Relaxed structures: AgCdInSe3

Films of AgCdInSe3 with (010) faces were cut to different thicknesses. Each has the bulk's composition, and bare surfaces. Indices refer to the conventional cell of the ordered crystal (Cm). The in-plane lattice was held at the bulk's, and all atoms relaxed.

The (010) surface of AgCdInSe3 (Cm), 4.3 Å film, relaxed in HSE06:
12
Lattice="12.9317 0.0002 0 -0.0018 6.1737 0 0 0 15.13" pbc="T T F"
Se 12.918 4.401 6.109
Se 8.644 4.453 6.343
Se 4.352 4.532 6.438
In 10.826 3.416 7.131
Cd 2.113 3.41 7.208
Ag 6.51 3.308 7.37
Ag 0.045 0.221 7.76
Cd 8.58 0.323 7.922
In 4.361 0.329 7.999
Se 10.819 1.446 8.692
Se 2.179 1.366 8.787
Se 6.453 1.314 9.021

The (010) surface of AgCdInSe3 (Cm), 4.3 Å film, relaxed in PBEsol:
12
Lattice="12.7862 -0.0034 0 -0.0035 6.0746 0 0 0 15.13" pbc="T T F"
Se -0.001 4.349 6.027
Se 8.485 4.373 6.377
Se 4.352 4.435 6.452
In 10.712 3.381 7.122
Cd 2.084 3.38 7.19
Ag 6.43 3.217 7.429
Ag 0.038 0.181 7.701
Cd 8.478 0.341 7.94
In 4.321 0.345 8.008
Se 10.747 1.396 8.678
Se 2.094 1.337 8.753
Se 6.394 1.31 9.103

The (010) surface of AgCdInSe3 (Cm), 4.3 Å film, relaxed in r2SCAN:
12
Lattice="12.9039 -0.0029 0 -0.0032 6.1574 0 0 0 15.13" pbc="T T F"
Se 12.892 4.383 6.053
Se 8.598 4.438 6.354
Se 4.365 4.51 6.464
In 10.804 3.417 7.116
Cd 2.098 3.42 7.209
Ag 6.505 3.279 7.421
Ag 0.055 0.201 7.709
Cd 8.551 0.34 7.921
In 4.353 0.34 8.014
Se 10.818 1.43 8.666
Se 2.147 1.36 8.776
Se 6.442 1.306 9.078

The (010) surface of AgCdInSe3 (Cm), 6.4 Å film, relaxed in HSE06:
18
Lattice="12.9317 0.0002 0 -0.0018 6.1737 0 0 0 17.2601" pbc="T T F"
Se 0.019 4.573 6.206
Se 8.702 4.681 6.316
Se 4.282 4.772 6.39
Cd 2.223 3.334 6.92
In 10.808 3.455 6.882
Ag 6.459 3.451 6.993
Se 2.104 1.352 8.63
Se 6.459 1.41 8.63
Se 10.839 1.521 8.63
Ag 0.035 5.694 8.63
Cd 8.517 5.98 8.63
In 4.356 6.073 8.63
Cd 2.223 3.334 10.34
Ag 6.459 3.451 10.267
In 10.808 3.455 10.378
Se 8.702 4.681 10.944
Se 4.282 4.772 10.87
Se 0.019 4.573 11.054

The (010) surface of AgCdInSe3 (Cm), 6.4 Å film, relaxed in PBEsol:
18
Lattice="12.7862 -0.0034 0 -0.0035 6.0746 0 0 0 17.2601" pbc="T T F"
Se 0.033 4.544 6.211
Se 8.585 4.613 6.316
Se 4.248 4.675 6.39
In 10.692 3.391 6.93
Cd 2.188 3.285 6.988
Ag 6.409 3.481 7.096
Se 2.006 1.272 8.63
Se 6.401 1.422 8.63
Se 10.752 1.409 8.63
Ag 12.775 5.474 8.63
Cd 8.419 5.863 8.63
In 4.305 5.977 8.63
Ag 6.409 3.481 10.164
Cd 2.188 3.285 10.272
In 10.692 3.391 10.33
Se 8.585 4.613 10.944
Se 4.248 4.675 10.87
Se 0.033 4.544 11.049

The (010) surface of AgCdInSe3 (Cm), 6.4 Å film, relaxed in r2SCAN:
18
Lattice="12.9039 -0.0029 0 -0.0032 6.1574 0 0 0 17.2601" pbc="T T F"
Se 0.022 4.569 6.187
Se 8.682 4.671 6.312
Se 4.272 4.759 6.391
In 10.787 3.437 6.894
Cd 2.215 3.329 6.951
Ag 6.455 3.509 7.08
Se 2.056 1.323 8.63
Se 6.449 1.411 8.63
Se 10.836 1.484 8.63
Ag 0.027 5.559 8.63
Cd 8.502 5.957 8.63
In 4.334 6.069 8.63
Ag 6.455 3.509 10.18
Cd 2.215 3.329 10.309
In 10.787 3.437 10.366
Se 8.682 4.671 10.949
Se 4.272 4.759 10.87
Se 0.022 4.569 11.073

The (010) surface of AgCdInSe3 (Cm), 8.5 Å film, relaxed in HSE06:
24
Lattice="12.9317 0.0002 0 -0.0018 6.1737 0 0 0 19.3901" pbc="T T F"
Se -0.002 4.506 6.087
Se 8.725 4.658 6.291
Se 4.307 4.73 6.371
Cd 2.168 3.435 7.041
Ag 6.51 3.475 7.06
In 10.831 3.505 7.05
Ag 0.003 5.984 8.291
In 4.37 0.013 8.457
Cd 8.539 6.1 8.472
Se 2.163 1.427 8.698
Se 10.8 1.539 8.711
Se 6.452 1.493 8.766
Se 12.917 4.58 10.624
Se 8.628 4.514 10.693
Se 4.333 4.626 10.679
Cd 2.074 3.013 10.918
In 10.835 3.1 10.933
Ag 6.47 2.897 11.099
Cd 8.634 0.349 12.349
Ag 0.045 0.388 12.33
In 4.367 0.418 12.34
Se 10.773 1.644 13.019
Se 2.26 1.571 13.099
Se 6.465 1.419 13.303

The (010) surface of AgCdInSe3 (Cm), 8.5 Å film, relaxed in PBEsol:
24
Lattice="12.7862 -0.0034 0 -0.0035 6.0746 0 0 0 19.3901" pbc="T T F"
Se 0.034 4.456 6.063
Se 8.622 4.62 6.327
Se 4.276 4.625 6.366
Cd 2.145 3.372 7.1
Ag 6.465 3.518 7.139
In 10.741 3.494 7.133
Ag 12.734 5.767 8.291
In 4.316 -0.001 8.463
Cd 8.428 6.003 8.525
Se 2.061 1.346 8.701
Se 10.714 1.461 8.728
Se 6.375 1.528 8.763
Se 12.767 4.563 10.627
Se 8.452 4.381 10.69
Se 4.319 4.5 10.662
Cd 2.037 2.967 10.865
In 10.708 3.034 10.927
Ag 6.343 2.731 11.099
Cd 8.54 0.333 12.29
Ag 0.074 0.483 12.251
In 4.35 0.459 12.258
Se 10.671 1.586 13.024
Se 2.231 1.584 13.063
Se 6.429 1.417 13.328

The (010) surface of AgCdInSe3 (Cm), 8.5 Å film, relaxed in r2SCAN:
24
Lattice="12.9039 -0.0029 0 -0.0032 6.1574 0 0 0 19.3901" pbc="T T F"
Se 0.012 4.487 6.051
Se 8.708 4.659 6.292
Se 4.303 4.709 6.375
Cd 2.16 3.433 7.078
Ag 6.515 3.529 7.131
In 10.821 3.51 7.067
Ag 12.882 5.901 8.273
In 4.356 0.01 8.464
Cd 8.514 6.081 8.485
Se 2.125 1.398 8.703
Se 10.79 1.516 8.709
Se 6.436 1.506 8.771
Se 12.886 4.583 10.619
Se 8.575 4.476 10.687
Se 4.337 4.596 10.681
Cd 2.064 3.004 10.905
In 10.806 3.087 10.926
Ag 6.432 2.823 11.117
In 4.37 0.433 12.324
Cd 8.613 0.353 12.312
Ag 0.065 0.452 12.259
Se 10.756 1.629 13.015
Se 2.257 1.582 13.098
Se 6.466 1.407 13.339

The (010) surface of AgCdInSe3 (Cm), 10.7 Å film, relaxed in HSE06:
30
Lattice="12.9317 0.0002 0 -0.0018 6.1737 0 0 0 21.5202" pbc="T T F"
Se 0.014 4.556 6.101
Se 8.732 4.707 6.295
Se 4.296 4.806 6.403
Cd 2.198 3.446 6.995
Ag 6.494 3.525 6.984
In 10.834 3.532 6.991
Ag 0.018 5.893 8.39
Cd 8.535 6.101 8.521
In 4.361 0.027 8.555
Se 2.128 1.427 8.629
Se 6.462 1.501 8.623
Se 10.825 1.538 8.641
Cd 2.128 3.02 10.76
Ag 6.46 3.091 10.76
In 10.824 3.108 10.76
Se 8.707 4.612 10.76
Se 12.913 4.605 10.76
Se 4.272 4.693 10.76
Se 2.128 1.427 12.891
Se 6.462 1.501 12.897
Se 10.825 1.538 12.879
In 4.361 0.027 12.966
Cd 8.535 6.101 12.999
Ag 0.018 5.893 13.13
Cd 2.198 3.446 14.525
Ag 6.494 3.525 14.537
In 10.834 3.532 14.529
Se 4.296 4.806 15.117
Se 8.732 4.707 15.225
Se 0.014 4.556 15.419

The (010) surface of AgCdInSe3 (Cm), 10.7 Å film, relaxed in PBEsol:
30
Lattice="12.7862 -0.0034 0 -0.0035 6.0746 0 0 0 21.5202" pbc="T T F"
Se 0.053 4.523 6.099
Se 8.617 4.641 6.322
Se 4.274 4.708 6.43
Cd 2.175 3.402 7.088
In 10.742 3.515 7.072
Ag 6.45 3.552 7.122
Ag 12.756 5.7 8.398
Cd 8.432 6.006 8.541
In 4.307 0.03 8.582
Se 10.739 1.45 8.645
Se 2.028 1.356 8.653
Se 6.397 1.522 8.669
Cd 2.082 2.948 10.76
In 10.693 3.015 10.76
Ag 6.39 3.08 10.76
Se 8.58 4.531 10.76
Se 4.226 4.568 10.76
Se 12.763 4.559 10.76
In 4.307 0.03 12.938
Se 2.028 1.356 12.868
Se 6.397 1.522 12.851
Se 10.739 1.45 12.875
Cd 8.432 6.006 12.979
Ag 12.756 5.7 13.123
Cd 2.175 3.402 14.432
In 10.742 3.515 14.448
Ag 6.45 3.552 14.398
Se 4.274 4.708 15.09
Se 8.617 4.641 15.198
Se 0.053 4.523 15.421

The (010) surface of AgCdInSe3 (Cm), 10.7 Å film, relaxed in r2SCAN:
30
Lattice="12.9039 -0.0029 0 -0.0032 6.1574 0 0 0 21.5202" pbc="T T F"
Se 0.028 4.545 6.066
Se 8.71 4.695 6.302
Se 4.299 4.787 6.416
Cd 2.192 3.453 7.037
In 10.826 3.538 7.012
Ag 6.498 3.576 7.099
Ag -0.001 5.799 8.374
Cd 8.515 6.088 8.526
In 4.343 0.035 8.563
Se 2.084 1.402 8.63
Se 10.823 1.509 8.635
Se 6.449 1.507 8.657
Cd 2.108 2.994 10.76
Ag 6.441 3.136 10.76
In 10.798 3.071 10.76
Se 8.69 4.598 10.76
Se 12.879 4.599 10.76
Se 4.245 4.667 10.76
Se 2.084 1.402 12.89
Se 6.449 1.507 12.864
Se 10.823 1.509 12.885
In 4.343 0.035 12.957
Cd 8.515 6.088 12.994
Ag -0.001 5.799 13.146
Ag 6.498 3.576 14.422
Cd 2.192 3.453 14.483
In 10.826 3.538 14.508
Se 4.299 4.787 15.104
Se 8.71 4.695 15.219
Se 0.028 4.545 15.454
